Relaxed structures from a DFT study of a vacancy of O at the 180° domain wall on (11-20) in R3c LiNbO3

They can include metastable forms and reference structures, such as a clean host or a free molecule. Learned potentials proposed many of the starting structures, and made any amorphous part.

The defect with the wall at one place (Li44Nb44O131, charge +2), relaxed in r2SCAN+rVV10:
219
Lattice="9.2254 2.9541 0 -9.2254 5.9081 0 4.6119 1.4767 28.1051" pbc="T T T"
O -1.563 2.264 0.291
O 3.05 4.903 0.344
O -6.171 5.207 0.292
O -1.565 7.855 0.342
O 3.152 2.046 0.628
O -1.46 5.003 0.628
Nb 4.105 3.546 1.231
Nb -0.518 6.502 1.244
Nb 1.796 0.584 1.316
Nb -2.809 3.521 1.305
Li 0.175 3.583 1.321
Li 7.066 3.587 1.299
Li -4.423 6.534 1.33
Li 2.437 6.539 1.304
O 0.865 7.943 1.949
O 5.473 4.986 1.954
O 5.45 2.276 2.21
O 0.84 5.231 2.213
O 0.874 1.942 2.256
O -3.736 4.889 2.256
O -1.424 3.398 2.822
O -6.035 6.351 2.818
O 3.188 3.761 2.933
O -1.419 6.717 2.932
O 7.786 3.508 3.167
O 3.17 6.462 3.166
Nb -0.531 2.044 3.829
Li 2.51 2.078 3.824
Nb -5.136 4.993 3.82
Li -2.12 5.038 3.809
Nb 1.791 4.971 3.813
Li 4.78 4.981 3.833
Nb -2.839 7.947 3.825
Li 0.164 7.942 3.817
O 0.888 3.484 4.499
O -3.723 6.439 4.495
O 0.881 0.767 4.723
O -3.732 3.721 4.724
O 5.515 3.385 4.843
O 0.908 6.341 4.844
O 3.203 4.875 5.409
O -1.407 7.832 5.409
O -1.41 2.259 5.474
O -6.023 5.215 5.47
O 3.197 2.012 5.723
O -1.413 4.968 5.717
Nb -0.494 6.483 6.322
Nb 1.772 0.57 6.37
Nb -2.84 3.534 6.373
Li 0.172 3.523 6.386
Nb 4.087 3.532 6.369
Li 7.086 3.55 6.37
Li -4.454 6.478 6.37
Li 2.494 6.492 6.374
O 5.522 4.961 7.037
O 0.908 7.914 7.054
O 5.516 2.228 7.301
O 0.893 5.184 7.308
O 0.903 1.912 7.375
O -3.713 4.869 7.37
O -1.404 3.383 7.946
O -6.02 6.344 7.943
O -1.384 6.661 8.038
O 3.231 3.725 8.052
O 7.829 3.478 8.27
O 3.21 6.43 8.284
Nb -0.521 2.042 8.919
Li 2.476 2.046 8.913
Nb -5.15 5.011 8.927
Li -2.099 4.978 8.926
Nb 1.79 4.983 8.929
Li 4.809 5.027 8.872
Nb -2.754 7.863 8.875
Li 0.227 7.939 8.954
O 0.91 3.471 9.607
O -3.704 6.425 9.607
O 10.132 3.721 9.849
O 5.512 6.666 9.826
O 5.563 3.39 9.896
O 0.932 6.318 9.969
O 3.228 4.844 10.546
O -1.376 7.796 10.505
O 7.82 5.201 10.592
O 3.187 8.141 10.58
O 3.243 1.986 10.799
O -1.401 4.946 10.845
Nb 4.243 3.475 11.308
Li 0.18 3.544 11.469
Li 7.207 3.498 11.504
Li -4.426 6.461 11.513
Nb -0.499 6.46 11.505
Li 2.451 6.482 11.456
Nb 6.403 6.457 11.452
Nb 1.792 9.431 11.492
O 5.514 4.958 12.164
O 0.868 7.952 12.175
O 5.566 2.233 12.393
O 0.894 1.928 12.493
O -3.743 4.84 12.489
O 0.9 5.224 12.481
O -6.008 6.313 13.026
O -1.467 3.402 13.076
O 3.223 3.497 13.105
O -1.42 6.695 13.146
O 7.762 3.567 13.429
O 3.061 6.446 13.396
Nb 2.118 4.718 13.879
Li 2.557 1.87 14.046
Li -2.1 5.047 14.005
Nb 4.115 7.883 13.999
Li 0.007 8.177 13.966
Li 5.787 5.046 14.103
Nb 8.764 5.077 14.05
Nb -2.819 7.933 14.073
O 0.827 3.578 14.712
O -3.789 6.478 14.713
O 5.42 3.389 15.028
O 9.999 3.762 14.998
O 5.397 6.722 15.005
O -1.348 7.76 15.544
O 2.985 4.888 15.631
O 7.623 5.231 15.636
O 3.111 8.17 15.66
O -1.542 5.083 15.927
O 3.03 2.07 15.959
Nb 4.292 3.632 16.632
Li 8.199 3.597 16.59
Li 1.285 3.65 16.619
Li -4.348 6.538 16.585
Li 3.613 6.501 16.646
Nb 6.625 6.633 16.616
Nb 1.949 9.478 16.592
Nb -0.585 6.592 16.918
O 5.24 5.128 17.247
O 0.667 8.018 17.247
O 9.869 4.855 17.513
O 0.639 5.259 17.517
O 5.257 7.828 17.542
O 5.202 2.277 17.612
O 2.903 3.757 18.133
O 2.969 9.296 18.223
O 7.526 6.337 18.258
O -1.733 6.652 18.331
O 7.535 3.614 18.474
O 2.931 6.601 18.513
Li 3.52 2.129 19.147
Nb 2.005 5.111 19.154
Nb 8.943 5.057 19.167
Li 5.914 5.16 19.155
Li 1.353 8.031 19.181
Nb 4.326 8.051 19.217
Nb 6.495 2.278 19.294
Li -1.002 4.978 19.292
O 0.59 3.642 19.791
O -4.014 6.615 19.862
O 5.19 3.462 20.075
O 9.832 3.734 20.149
O 0.582 6.352 20.054
O 5.215 6.698 20.174
O 7.523 5.211 20.726
O 2.904 8.173 20.726
O 2.895 4.887 20.788
O -1.715 7.867 20.823
O 2.9 2.166 21.044
O -1.712 5.115 21.085
Li 1.293 3.601 21.719
Li 8.264 3.611 21.745
Nb 11.254 3.613 21.744
Nb 6.643 6.54 21.742
Nb -0.282 6.554 21.739
Li 3.621 6.557 21.718
Nb 4.258 3.61 21.833
Li -3.273 6.527 21.764
O 5.215 5.114 22.397
O 0.615 8.07 22.383
O 9.829 4.865 22.629
O 5.221 7.817 22.638
O 5.209 2.256 22.694
O 0.603 5.21 22.695
O 2.889 3.737 23.266
O -1.708 6.699 23.264
O 7.541 6.354 23.383
O 2.931 9.318 23.376
O 7.532 3.642 23.61
O 2.921 6.596 23.603
Li 3.646 2.133 24.305
Nb 6.649 2.139 24.291
Li 5.935 5.041 24.311
Li -0.983 5.104 24.271
Nb 1.998 5.136 24.319
Nb 8.947 5.084 24.296
Li 1.3 8.011 24.292
Nb 4.34 8.032 24.289
O 0.642 3.615 24.942
O -3.976 6.573 24.938
O 5.229 3.36 25.174
O 0.622 6.318 25.169
O 9.848 3.727 25.285
O 5.236 6.68 25.286
O 7.549 5.189 25.847
O 2.934 8.14 25.845
O 2.976 4.851 25.89
O -1.635 7.804 25.896
O 7.566 8.046 26.148
O 12.174 5.091 26.16
Li 1.374 3.53 26.813
Li 8.241 3.549 26.783
Li -3.263 6.489 26.81
Li 3.64 6.502 26.79
Nb 6.624 6.56 26.812
Nb 2.013 9.503 26.806
Nb 4.333 3.571 26.874
Nb -0.304 6.526 26.902
O 5.277 5.073 27.478
O 0.663 8.025 27.477
O 5.386 2.221 27.765
O 9.986 4.859 27.814
O 0.771 5.173 27.76
O 5.379 7.811 27.813

The defect with the wall at one place (Li44Nb44O131, charge +2), relaxed in r2SCAN+rVV10:
219
Lattice="9.2254 2.9541 0 -9.2254 5.9081 0 4.6119 1.4767 28.1051" pbc="T T T"
O -1.553 2.252 0.289
O 3.065 4.891 0.341
O -6.162 5.196 0.291
O -1.549 7.844 0.339
O 3.166 2.037 0.627
O -1.446 4.993 0.627
Nb 4.115 3.533 1.244
Nb -2.796 3.515 1.313
Li 0.19 3.575 1.325
Li 7.08 3.576 1.305
Nb -7.416 6.484 1.323
Li -4.41 6.527 1.334
Nb -0.508 6.489 1.256
Li 2.452 6.529 1.309
O 0.875 7.934 1.948
O 5.484 4.977 1.953
O 5.466 2.27 2.207
O 0.856 5.225 2.211
O 0.887 1.936 2.253
O -3.723 4.883 2.252
O -1.41 3.388 2.819
O -6.022 6.342 2.815
O 3.197 3.749 2.931
O -1.409 6.705 2.931
O 7.801 3.496 3.167
O 3.185 6.451 3.165
Nb -0.517 2.032 3.835
Li 2.519 2.066 3.83
Nb -5.125 4.981 3.828
Li -2.111 5.027 3.815
Nb 1.8 4.97 3.822
Li 4.792 4.98 3.838
Nb -2.832 7.946 3.834
Li 0.176 7.942 3.821
O 0.896 3.481 4.499
O -3.715 6.435 4.495
O 0.896 0.765 4.721
O -3.716 3.72 4.721
O 5.523 3.382 4.839
O 0.914 6.338 4.84
O 3.21 4.87 5.407
O -1.399 7.825 5.408
O -1.402 2.25 5.471
O -6.015 5.204 5.467
O 3.209 2.007 5.722
O -1.401 4.964 5.716
Nb -0.485 6.477 6.329
Nb 1.782 0.571 6.38
Nb -2.828 3.534 6.381
Li 0.181 3.519 6.396
Nb 4.09 3.528 6.38
Li 7.096 3.548 6.375
Li -4.452 6.473 6.376
Li 2.505 6.487 6.385
O 5.528 4.957 7.033
O 0.915 7.91 7.051
O 5.524 2.226 7.297
O 0.902 5.186 7.307
O 0.914 1.91 7.37
O -3.703 4.866 7.365
O -1.395 3.378 7.938
O -6.01 6.335 7.938
O -1.377 6.655 8.042
O 3.233 3.719 8.052
O 7.837 3.47 8.269
O 3.221 6.421 8.288
Nb -0.522 2.039 8.934
Li 2.476 2.037 8.909
Nb -5.14 5.003 8.939
Li -2.093 4.962 8.943
Nb 1.788 4.989 8.94
Li 4.828 5.043 8.872
Nb -2.745 7.86 8.87
Li 0.242 7.943 8.952
O 0.912 3.472 9.605
O -3.699 6.43 9.606
O 10.138 3.717 9.838
O 5.532 6.675 9.83
O 5.566 3.394 9.888
O 0.927 6.322 9.969
O 3.224 4.846 10.546
O -1.381 7.803 10.519
O 7.823 5.195 10.584
O 3.197 8.139 10.576
O 3.249 1.984 10.795
O -1.389 4.959 10.85
Nb 4.248 3.477 11.288
Li 0.155 3.533 11.479
Li 7.205 3.519 11.505
Nb 11.01 3.541 11.495
Li -4.436 6.446 11.52
Nb -0.505 6.475 11.517
Li 2.467 6.5 11.481
Nb 6.392 6.482 11.489
O 5.511 4.953 12.162
O 0.888 7.944 12.176
O 5.566 2.233 12.391
O 0.921 1.94 12.474
O -3.727 4.85 12.48
O 0.929 5.224 12.47
O -1.406 3.41 13.041
O -5.992 6.302 13.018
O 3.259 3.5 13.119
O -1.386 6.692 13.186
O 7.808 3.533 13.413
O 3.134 6.407 13.415
Nb 2.095 4.691 13.862
Li 0.03 8.188 13.965
Li 2.5 1.834 14.056
Li -2.116 4.998 14.061
Li 5.144 5.038 14.075
Nb 8.705 5.06 14.071
Nb -2.83 7.937 14.063
Nb 4.081 7.918 14.065
O 0.849 3.58 14.729
O -3.778 6.475 14.721
O 10.113 3.791 14.927
O 5.503 6.741 14.944
O 5.505 3.395 15.073
O 3.095 4.916 15.596
O -1.37 7.819 15.599
O 7.733 5.272 15.673
O 3.109 8.169 15.656
O 3.139 2.04 15.921
O -1.46 5.054 15.946
Li 7.114 3.588 16.54
Nb 4.099 3.524 16.608
Nb 10.991 3.576 16.638
Li 0.176 3.68 16.563
Li -4.51 6.565 16.59
Li 2.593 6.524 16.663
Nb 6.402 6.548 16.667
Nb -0.684 6.528 16.852
O 0.807 7.928 17.15
O 5.393 5.059 17.233
O 9.908 4.896 17.524
O 0.745 5.33 17.46
O 5.303 7.886 17.548
O 5.282 2.306 17.59
O 2.996 3.754 18.188
O 7.627 6.371 18.19
O 3.004 9.305 18.171
O -1.708 6.632 18.353
O 7.537 3.609 18.49
O 2.931 6.591 18.549
Li 3.53 2.096 19.186
Nb 1.974 5.094 19.176
Li 5.848 5.116 19.207
Nb 8.886 5.061 19.188
Li 1.33 8.001 19.22
Nb 4.29 8.061 19.208
Nb 6.482 2.256 19.286
Li -1.041 4.977 19.305
O 0.599 3.64 19.788
O -4.036 6.622 19.866
O 5.193 3.447 20.092
O 9.827 3.735 20.135
O 0.582 6.337 20.06
O 5.213 6.709 20.156
O 7.511 5.228 20.704
O 2.892 8.189 20.713
O 2.892 4.889 20.797
O -1.715 7.855 20.826
O 2.893 2.171 21.051
O -1.719 5.118 21.089
Li 1.288 3.6 21.73
Li 8.244 3.608 21.744
Li 3.607 6.566 21.712
Nb 4.256 3.606 21.843
Nb 11.238 3.626 21.752
Li -3.285 6.536 21.764
Nb -0.294 6.558 21.753
Nb 6.617 6.564 21.755
O 5.215 5.113 22.397
O 0.615 8.069 22.383
O 9.818 4.863 22.622
O 5.213 7.815 22.631
O 5.207 2.252 22.701
O 0.598 5.21 22.698
O 2.886 3.73 23.271
O -1.709 6.692 23.268
O 7.54 6.351 23.372
O 2.93 9.315 23.37
O 7.532 3.637 23.607
O 2.922 6.591 23.599
Li 3.65 2.129 24.306
Nb 6.65 2.138 24.301
Li 5.938 5.034 24.314
Li -0.975 5.098 24.273
Nb 2.001 5.134 24.323
Nb 8.945 5.076 24.308
Li 1.306 8.005 24.296
Nb 4.335 8.025 24.304
O 0.643 3.609 24.941
O -3.973 6.564 24.939
O 5.234 3.353 25.173
O 0.627 6.313 25.169
O 9.856 3.721 25.28
O 5.243 6.675 25.28
O 7.552 5.183 25.838
O 2.938 8.133 25.838
O 2.983 4.845 25.889
O -1.628 7.798 25.898
O 7.575 8.038 26.146
O 12.183 5.082 26.158
Li 1.382 3.523 26.815
Li 8.247 3.542 26.787
Li -3.251 6.482 26.814
Li 3.645 6.493 26.794
Nb 6.631 6.559 26.822
Nb 2.019 9.503 26.818
Nb 4.34 3.561 26.883
Nb -0.293 6.514 26.908
O 5.287 5.065 27.475
O 0.673 8.017 27.476
O 5.399 2.214 27.765
O 9.998 4.848 27.808
O 0.785 5.166 27.76
O 5.391 7.801 27.807

The defect with the wall at one place (Li44Nb44O131, charge +2), relaxed in r2SCAN+rVV10:
219
Lattice="9.2254 2.9541 0 -9.2254 5.9081 0 4.6119 1.4767 28.1051" pbc="T T T"
O -1.567 2.264 0.293
O 3.045 4.903 0.345
O -6.175 5.208 0.293
O -1.57 7.856 0.343
O 3.148 2.046 0.629
O -1.464 5.003 0.629
Nb 4.103 3.546 1.23
Nb -0.522 6.502 1.244
Nb 1.794 0.583 1.317
Nb -2.811 3.519 1.305
Li 0.172 3.581 1.321
Li 7.064 3.587 1.301
Li -4.427 6.533 1.331
Li 2.433 6.54 1.304
O 0.862 7.942 1.95
O 5.47 4.985 1.956
O 5.446 2.275 2.212
O 0.835 5.23 2.215
O 0.872 1.941 2.257
O -3.739 4.888 2.258
O -1.427 3.396 2.823
O -6.038 6.349 2.819
O 3.184 3.76 2.935
O -1.422 6.716 2.934
O 7.783 3.505 3.168
O 3.167 6.46 3.167
Nb -0.534 2.041 3.83
Li 2.507 2.075 3.824
Nb -5.137 4.989 3.819
Li -2.123 5.035 3.811
Nb 1.788 4.967 3.812
Li 4.779 4.978 3.835
Nb -2.843 7.944 3.826
Li 0.162 7.94 3.817
O 0.884 3.482 4.502
O -3.725 6.437 4.498
O 0.879 0.764 4.726
O -3.734 3.719 4.726
O 5.512 3.382 4.844
O 0.904 6.339 4.846
O 3.2 4.873 5.411
O -1.41 7.829 5.412
O -1.412 2.255 5.475
O -6.026 5.212 5.471
O 3.194 2.01 5.724
O -1.415 4.965 5.72
Nb -0.493 6.48 6.32
Nb -2.842 3.533 6.377
Li 0.167 3.517 6.39
Nb 4.083 3.53 6.37
Li 7.083 3.55 6.37
Nb -7.452 6.472 6.37
Li -4.458 6.47 6.375
Li 2.496 6.49 6.375
O 5.52 4.955 7.038
O 0.906 7.911 7.056
O 5.513 2.223 7.302
O 0.891 5.182 7.309
O 0.904 1.907 7.379
O -3.713 4.863 7.372
O -1.403 3.37 7.947
O -6.021 6.34 7.943
O -1.386 6.651 8.042
O 3.225 3.721 8.054
O 7.833 3.467 8.273
O 3.205 6.427 8.283
Nb -0.514 2.03 8.92
Li 2.468 2.029 8.921
Nb -5.159 5.007 8.939
Li -2.109 4.961 8.929
Nb 1.79 4.978 8.927
Li 4.809 5.034 8.867
Nb -2.751 7.85 8.868
Li 0.245 7.947 8.963
O 0.902 3.474 9.608
O -3.71 6.423 9.611
O 5.507 6.669 9.829
O 5.566 3.388 9.892
O 10.135 3.727 9.87
O 0.926 6.316 9.976
O 3.222 4.85 10.542
O -1.385 7.794 10.513
O 7.808 5.2 10.587
O 3.169 8.14 10.578
O 3.23 1.987 10.797
O -1.404 4.944 10.852
Nb 4.243 3.475 11.287
Li 7.213 3.502 11.502
Nb 11.017 3.542 11.534
Li 0.155 3.556 11.451
Nb 6.402 6.436 11.457
Li -4.424 6.456 11.508
Nb -0.496 6.456 11.495
Li 2.443 6.477 11.454
O 5.501 4.951 12.165
O 0.858 7.959 12.187
O 5.523 2.229 12.412
O 0.817 1.947 12.466
O -3.758 4.838 12.48
O 0.886 5.21 12.485
O -6.012 6.311 13.018
O -1.51 3.383 13.087
O 3.214 3.495 13.085
O -1.426 6.687 13.15
O 7.729 3.566 13.438
O 3.032 6.423 13.394
Nb 2.096 4.683 13.883
Li -2.084 5.031 13.997
Nb 8.815 5.088 14.044
Nb 4.118 7.837 13.972
Li 0.015 8.169 13.971
Li 3.615 1.915 14.096
Li 5.879 5.035 14.116
Nb -2.764 7.948 14.069
O 0.751 3.617 14.741
O -3.87 6.536 14.682
O 5.36 3.366 15.007
O 5.375 6.735 15.001
O 9.889 3.744 15.055
O 2.965 4.88 15.626
O 7.583 5.238 15.625
O -1.374 7.753 15.558
O 3.067 8.155 15.632
O 3.03 2.075 15.938
O -1.562 5.1 15.927
Nb 1.973 9.481 16.544
Li 8.247 3.612 16.566
Li 1.288 3.65 16.627
Li -4.246 6.543 16.59
Li 3.606 6.515 16.638
Nb 6.648 6.628 16.614
Nb 4.291 3.652 16.653
Nb -0.575 6.6 16.941
O 5.235 5.14 17.25
O 0.657 8.017 17.253
O 9.875 4.863 17.514
O 0.627 5.249 17.521
O 5.244 7.827 17.533
O 5.203 2.286 17.607
O 2.896 3.756 18.13
O 2.947 9.291 18.206
O 7.526 6.348 18.26
O -1.739 6.653 18.342
O 7.534 3.619 18.47
O 2.924 6.598 18.508
Li 3.507 2.119 19.143
Nb 1.996 5.116 19.162
Nb 8.953 5.055 19.154
Li 5.92 5.172 19.164
Li 1.357 8.048 19.166
Nb 4.321 8.056 19.201
Nb 6.496 2.287 19.296
Li -1.007 4.976 19.299
O 0.588 3.644 19.795
O -4.027 6.625 19.85
O 5.188 3.47 20.074
O 0.579 6.356 20.052
O 9.829 3.735 20.15
O 5.21 6.71 20.17
O 7.517 5.217 20.723
O 2.899 8.178 20.721
O 2.892 4.892 20.788
O -1.72 7.874 20.826
O 2.897 2.169 21.044
O -1.717 5.122 21.086
Li 1.286 3.599 21.72
Li 8.263 3.619 21.742
Nb 11.252 3.612 21.742
Nb 6.64 6.541 21.739
Nb -0.286 6.557 21.741
Li 3.624 6.565 21.713
Nb 4.255 3.611 21.832
Li -3.281 6.527 21.757
O 5.21 5.118 22.395
O 0.612 8.072 22.382
O 9.826 4.867 22.629
O 5.216 7.821 22.637
O 5.207 2.259 22.693
O 0.601 5.214 22.693
O 2.887 3.739 23.266
O -1.709 6.701 23.265
O 7.538 6.356 23.382
O 2.927 9.319 23.377
O 7.528 3.644 23.61
O 2.918 6.598 23.603
Li 3.642 2.134 24.305
Nb 6.647 2.14 24.291
Li 5.932 5.044 24.308
Li -0.986 5.103 24.272
Nb 1.996 5.137 24.319
Nb 8.944 5.086 24.295
Li 1.297 8.013 24.291
Nb 4.337 8.034 24.287
O 0.638 3.617 24.941
O -3.98 6.575 24.938
O 5.225 3.362 25.174
O 0.619 6.32 25.17
O 9.845 3.729 25.286
O 5.233 6.682 25.286
O 7.545 5.191 25.847
O 2.931 8.141 25.846
O 2.973 4.852 25.891
O -1.638 7.805 25.897
O 7.562 8.047 26.149
O 12.17 5.092 26.161
Li 1.37 3.53 26.812
Li 8.238 3.55 26.784
Li -3.266 6.489 26.81
Li 3.638 6.502 26.791
Nb 6.62 6.56 26.812
Nb 2.009 9.502 26.805
Nb 4.33 3.571 26.874
Nb -0.307 6.526 26.901
O 5.273 5.074 27.478
O 0.659 8.026 27.478
O 5.382 2.221 27.766
O 9.982 4.86 27.815
O 0.767 5.174 27.76
O 5.375 7.812 27.814
